Relaxed crystal structures

FeBi2 (I4/mcm), relaxed in r2SCAN:
{"group": "I4/mcm", "cell": {"a": 7.124, "c": 5.617}, "sites": [["Fe", "4a", 0, 0, 0.25], ["Bi", "8h", 0.1634, 0.6634, 0]]}

TbFeCl (R-3m), relaxed in r2SCAN:
{"group": "R-3m", "cell": {"a": 3.839, "c": 32.167}, "sites": [["Tb", "6c", 0, 0, 0.0626], ["Fe", "6c", 0, 0, 0.3354], ["Cl", "6c", 0, 0, 0.2172]]}

ZrFe3Ge2 (P63/mmc), relaxed in r2SCAN:
{"group": "P6_3/mmc", "cell": {"a": 4.001, "c": 12.629}, "sites": [["Zr", "2b", 0, 0, 0.25], ["Fe", "2a", 0, 0, 0], ["Fe", "4f", "1/3", "2/3", 0.0751], ["Ge", "4f", "1/3", "2/3", 0.6214]]}

ZrFe3Ge2 (P6/mmm), relaxed in r2SCAN:
{"group": "P6/mmm", "cell": {"a": 5.097, "c": 3.891}, "sites": [["Zr", "1a", 0, 0, 0], ["Ge", "2c", "1/3", "2/3", 0], ["Fe", "3g", 0.5, 0, 0.5]]}
